Relaxed crystal structures

LaAuSb2 (P4/nmm), relaxed in r2SCAN:
{"group": "P4/nmm", "origin": 2, "cell": {"a": 4.453, "c": 10.691}, "sites": [["La", "2c", 0.25, 0.25, 0.2551], ["Au", "2a", 0.75, 0.25, 0], ["Sb", "2b", 0.75, 0.25, 0.5], ["Sb", "2c", 0.25, 0.25, 0.8332]]}

LaZnSb2 (P4/nmm), relaxed in r2SCAN:
{"group": "P4/nmm", "origin": 2, "cell": {"a": 4.537, "c": 10.347}, "sites": [["La", "2c", 0.25, 0.25, 0.2656], ["Zn", "2a", 0.75, 0.25, 0], ["Sb", "2b", 0.75, 0.25, 0.5], ["Sb", "2c", 0.25, 0.25, 0.8474]]}

LaAgBiSb (P4/nmm), relaxed in r2SCAN:
{"group": "P4/nmm", "origin": 2, "cell": {"a": 4.487, "c": 11.065}, "sites": [["La", "2c", 0.25, 0.25, 0.2525], ["Ag", "2a", 0.75, 0.25, 0], ["Bi", "2b", 0.75, 0.25, 0.5], ["Sb", "2c", 0.25, 0.25, 0.8345]]}

LuAgSb2 (P4/nmm), relaxed in r2SCAN:
{"group": "P4/nmm", "origin": 2, "cell": {"a": 4.23, "c": 10.661}, "sites": [["Lu", "2c", 0.25, 0.25, 0.2693], ["Ag", "2a", 0.75, 0.25, 0], ["Sb", "2b", 0.75, 0.25, 0.5], ["Sb", "2c", 0.25, 0.25, 0.8146]]}
